Relaxed point defects in Pt13B2 (P-1)

Each is one defect in a periodic cell, named by the atoms that it adds and removes. Nearby atoms may have rearranged, and its site needn't be the most stable one. Unless it was free, the lattice is the bulk crystal's, which may come from another functional.

One interstitial Fe atom (B10FePt65, net moment 4 μB), relaxed in r2SCAN with the lattice free:
76
Lattice="-0.627 7.6151 -6.4154 9.2143 5.3471 0.9547 -3.4161 -3.2061 -14.9075" pbc="T T T"
B -3.041 5.07 -19.571
Fe -0.522 5.483 -17.86
Pt 1.774 6.822 -17.738
Pt -3.047 4.517 -17.521
Pt 4.009 8.304 -17.291
Pt 1.63 4.165 -16.715
Pt -3.198 1.962 -16.602
B -0.194 1.768 -16.2
Pt 3.831 5.724 -16.245
Pt -3.294 -0.631 -15.865
Pt -1.169 3.593 -15.824
Pt 3.835 3.124 -15.543
B 4.021 7.683 -15.279
Pt -1.109 -1.729 -14.651
Pt -1.428 0.98 -14.749
Pt 0.56 5.32 -14.622
Pt 0.647 2.636 -13.991
Pt 2.672 6.823 -13.952
Pt -2.304 4.746 -13.558
Pt 2.792 4.25 -13.367
Pt 4.812 8.445 -13.326
Pt 0.521 0.011 -13.053
Pt 4.901 5.765 -12.701
Pt -2.062 -0.623 -12.384
Pt 2.622 1.644 -12.354
Pt -0.478 6.376 -12.424
B 1.434 3.38 -12.06
Pt 4.778 3.222 -11.817
Pt 1.617 7.959 -11.781
Pt -0.558 3.779 -11.68
Pt 6.668 7.488 -11.532
B 5.651 9.301 -11.175
Pt 1.609 5.35 -11.088
Pt 3.627 9.606 -10.998
Pt -0.657 1.205 -10.785
Pt 3.766 6.903 -10.618
Pt 1.457 2.771 -10.038
Pt 3.643 4.234 -9.59
Pt -1.081 -1.273 -9.476
Pt 5.945 5.679 -9.361
Pt 1.308 0.224 -9.09
Pt 5.529 8.652 -9.143
Pt 0.574 6.443 -8.833
B -0.703 0.671 -8.721
B 3.879 6.122 -8.705
Pt 3.457 1.795 -8.558
Pt 7.617 10.235 -8.457
Pt 2.784 7.982 -8.287
Pt 5.574 3.36 -7.899
Pt 0.402 3.951 -7.84
Pt 7.475 7.796 -7.469
B 7.754 12.124 -7.457
Pt 2.517 5.436 -7.249
Pt 5.043 6.729 -7.103
Pt 4.424 9.76 -6.888
Pt 0.224 1.401 -6.83
Pt -0.556 7.546 -6.544
Pt 2.448 2.965 -6.347
Pt 7.176 5.217 -6.274
Pt 6.43 11.337 -6.082
Pt 4.492 4.508 -5.592
Pt 6.401 8.866 -5.209
Pt 3.789 7.769 -5.092
B 1.132 2.177 -4.961
Pt 1.43 6.503 -4.983
Pt 8.494 10.352 -4.581
Pt 6.1 6.293 -4.133
Pt 1.272 4.07 -3.969
Pt 6.315 3.603 -3.776
B 5.231 8.161 -3.666
Pt 8.316 7.857 -3.587
Pt 3.376 5.641 -3.328
Pt 1.236 1.427 -3.042
Pt 8.272 5.257 -2.956
Pt 3.208 3.061 -2.258
Pt 5.251 4.685 -1.439
